Relaxed point defects in LiCoV4O8 (R3m)

Each is one defect in a periodic cell, named by the atoms that it adds and removes. Nearby atoms may have rearranged, and its site needn't be the most stable one. Unless it was free, the lattice is the bulk crystal's, which may come from another functional.

One O vacancy (Co6Li6O47V24, net moment 0.2 μB), relaxed in r2SCAN:
83
Lattice="5.8393 6.6738 4.848 2.86 8.3939 -4.848 -8.7826 5.0706 -0.0629" pbc="T T T"
Li 2.843 8.404 -4.787
Co -2.995 11.774 -4.225
O -0.046 10.072 -3.587
O -2.967 9.987 -3.531
O -1.433 12.644 -3.531
O -4.546 12.67 -3.475
O 1.505 7.598 -3.439
O 2.872 9.966 -3.439
V -2.932 6.776 -2.466
V -1.539 9.211 -2.466
V -4.429 9.25 -2.489
V -0.047 11.795 -2.466
V 1.366 14.219 -2.466
V -1.526 14.279 -2.489
V 2.865 6.772 -2.363
V 4.267 9.201 -2.363
V 1.511 9.173 -2.343
O -4.358 5.857 -1.366
O -5.915 8.453 -1.363
O -1.47 10.894 -1.355
O 1.448 15.913 -1.366
O -1.578 15.963 -1.363
O -0.028 3.353 -1.316
O 1.47 5.799 -1.308
O -1.54 5.881 -1.334
O -2.965 8.409 -1.338
O -0.086 8.465 -1.312
O -4.506 10.907 -1.342
O 1.325 10.91 -1.312
O 4.412 10.895 -1.308
O -0.066 13.43 -1.338
O 5.782 13.416 -1.316
O -3 13.517 -1.342
O 2.836 13.461 -1.334
V -5.873 6.728 -0.702
V -0.022 6.728 -0.673
V 2.862 11.723 -0.673
V -2.996 11.775 -0.704
V -0.064 16.789 -0.702
Li 2.881 5.023 0.025
Li -2.957 5.059 -0.013
Li -0.08 10.091 -0.007
Li 5.79 10.061 0.025
Li 2.84 15.099 -0.013
Co 2.919 8.36 0.38
Co 0.022 3.33 0.627
Co -2.915 8.386 0.606
Co -0.021 13.399 0.606
Co 5.826 13.384 0.627
O -0.043 6.725 1.228
O -5.882 6.755 1.192
O 2.854 11.742 1.228
O -2.972 11.761 1.195
O -0.092 16.784 1.192
O -1.546 4.232 1.311
O 1.557 4.231 1.346
O -2.918 6.606 1.314
O 2.912 6.626 1.307
O 1.381 9.248 1.28
O 4.417 9.233 1.307
O -4.481 9.301 1.28
O -1.379 9.274 1.328
O -0.022 11.625 1.328
O 5.814 11.604 1.346
O -1.596 14.298 1.28
O 1.519 14.292 1.314
O 4.261 14.291 1.311
V -5.835 8.453 2.338
V -1.539 15.895 2.338
V 4.333 5.837 2.396
V 1.477 5.874 2.375
V 0.026 8.434 2.369
V 5.811 8.397 2.396
V 1.408 10.828 2.369
V -1.484 10.902 2.378
V 4.35 10.851 2.375
O 1.391 7.535 3.526
O 4.418 7.494 3.53
O -2.978 10.132 3.501
O -0.015 10.054 3.517
O 2.87 10.096 3.526
O -1.564 12.581 3.501
V 2.905 8.368 4.202
